Relaxed surfaces of Cd5ZnO6 (C2/m)

Miller indices refer to the conventional cell with roughly a = 5.8 Å, b = 10.0 Å, c = 5.8 Å, beta = 109.4°. A slab's termination, or an adsorbate's site, needn't be the most stable one. Unless it was free, the lattice is the bulk crystal's, which may come from another functional.

A (131) slab (25 Cd, 30 O and 5 Zn atoms), relaxed in r2SCAN:
60
Lattice="7.3375 0 0 -2.9162 8.7939 0 0 0 23.8407" pbc="T T F"
O 1.344 2.784 7.222
Cd 0.671 5.089 7.241
Cd 2.267 0.732 7.263
O 4.498 1.558 7.315
Cd 6.622 2.057 7.268
Cd 3.753 3.713 7.258
O -1.513 4.775 7.262
O 2.764 5.704 7.3
O 0.037 7.41 7.283
Cd 2.268 7.97 7.273
O 4.48 8.482 7.259
Zn -1.983 6.698 7.458
Cd 0.031 0.005 9.613
O 2.319 0.778 9.607
Zn 4.439 1.474 9.588
O 6.531 2.148 9.58
Cd 1.496 2.931 9.586
O 3.763 3.509 9.571
Cd -1.431 4.388 9.605
Cd 2.954 5.838 9.577
O -2.189 6.609 9.559
Cd 0.08 7.337 9.627
O 2.208 8.231 9.581
O 0.756 5.11 9.744
O 4.411 1.467 11.826
Cd 2.234 0.731 11.92
Cd -0.708 2.197 11.925
O 1.451 3.06 11.911
Cd 3.7 3.663 11.9
Zn 0.776 5.128 11.92
O 2.914 5.828 11.876
Cd -2.149 6.593 11.941
O 0.1 7.196 11.93
Cd 2.259 8.059 11.915
O -1.363 4.428 11.965
O -2.86 8.79 12.015
O 0.795 5.147 14.097
O 2.149 0.684 14.234
Cd 4.436 1.458 14.228
Cd 1.471 2.919 14.214
Cd 2.982 5.868 14.236
O -0.657 2.025 14.26
O 3.74 3.647 14.282
Cd -1.403 4.418 14.263
O -2.212 6.748 14.269
Cd 0.055 7.325 14.255
O 2.358 8.108 14.261
Zn -2.888 8.783 14.253
Zn 3.534 3.559 16.382
O -1.213 4.552 16.541
O 4.391 8.699 16.526
Cd 2.2 0.73 16.578
O 4.409 1.774 16.582
Cd -0.717 2.287 16.568
O 1.514 2.846 16.557
Cd 0.88 5.168 16.6
O 3.064 5.482 16.579
Cd 5.136 6.543 16.583
O 0.207 7.472 16.619
Cd 2.266 8.199 16.573

A (10-1) slab (25 Cd, 30 O and 5 Zn atoms), relaxed in r2SCAN:
60
Lattice="6.5582 0 0 0 9.8616 0 0 0 23.9856" pbc="T T F"
O 3.295 0.144 7.248
Cd 4.929 1.627 7.323
Cd 1.612 1.663 7.319
O 6.441 3.246 7.308
O 3 3.552 7.332
Cd 4.862 4.958 7.309
O 0.233 6.317 7.311
O 3.485 6.76 7.34
Cd 1.698 8.152 7.314
Cd 5.003 8.297 7.323
O 0.069 9.771 7.434
Zn 1.469 4.797 7.508
Cd 3.276 -0.001 9.643
O 4.917 1.59 9.628
Cd 3.262 3.285 9.636
O 1.612 4.916 9.594
Cd 3.294 6.58 9.633
Cd 6.546 6.577 9.644
O 1.519 1.54 9.651
Cd 6.507 3.263 9.682
O 1.621 8.268 9.656
O 5.053 8.353 9.652
Zn 0.032 9.833 9.665
O 4.908 4.939 9.775
O 0.003 0.003 11.831
O 3.338 3.358 11.937
O 3.34 6.497 11.94
Cd 1.63 1.645 11.969
Cd 4.909 1.628 11.969
O 6.481 3.358 12.002
Cd 1.63 4.931 11.969
Zn 4.909 4.942 11.969
O 6.479 6.497 11.998
Cd 1.63 8.205 11.969
Cd 4.909 8.226 11.969
O 3.257 0.003 12.107
O 4.911 4.939 14.164
Cd 6.543 -0.001 14.295
O 1.742 1.54 14.287
O 4.902 1.59 14.311
Cd 3.312 3.263 14.257
Cd 6.556 3.285 14.303
O 1.648 4.916 14.344
Cd 3.272 6.577 14.294
Cd 6.524 6.58 14.305
O 1.639 8.268 14.282
O 4.766 8.353 14.287
Zn 3.229 9.833 14.273
Zn 1.791 4.797 16.43
O 3.191 9.771 16.504
Cd 4.889 1.627 16.616
Cd 1.648 1.663 16.62
O 3.378 3.246 16.63
O 0.26 3.552 16.607
Cd 4.957 4.958 16.63
O 3.027 6.317 16.628
O 6.334 6.76 16.599
Cd 1.562 8.152 16.624
Cd 4.816 8.297 16.616
O 6.524 0.144 16.69

A (11-1) slab (15 Cd, 18 O and 3 Zn atoms), relaxed in r2SCAN with the first 14 atoms held:
36
Lattice="5.69 0 0 -1.8933 6.2789 0 0 0 26.9864" pbc="T T F"
O 1.991 0.555 11.383
O 1.005 3.78 11.411
Cd 2.856 2.577 12.063
Zn 1.909 5.716 12.063
O 4.707 1.374 12.715
O 3.721 4.599 12.743
Cd 0.96 0.296 13.46
Cd 0.02 3.437 13.463
O 1.033 5.462 14.005
O 1.845 2.269 14.314
Cd 3.811 1.156 14.859
Cd 2.858 4.293 14.856
O 0.064 0.078 15.603
O -0.843 3.132 15.576
O 3.42 4.375 7.339
Cd 0.176 0.042 7.854
Zn -0.836 3.399 8.065
O 0.542 2.084 8.372
O 0.133 5.214 8.677
Cd 1.984 4.004 9.019
Cd 2.942 0.801 9.331
O 3.749 2.773 9.828
O 2.86 5.977 10.141
Cd 0.042 1.735 10.66
Cd -0.919 4.857 10.714
Zn 0.906 1.908 16.183
Cd 0.035 5.127 16.264
O 2.74 0.92 16.894
O 2.008 4.168 17.03
Cd 2.855 6.082 17.629
Cd 3.742 2.875 17.825
O -0.012 1.725 18.046
O -0.742 4.938 18.53
Cd 1.776 0.637 19.037
Cd 0.859 3.622 19.057
O 2.5 2.488 19.675
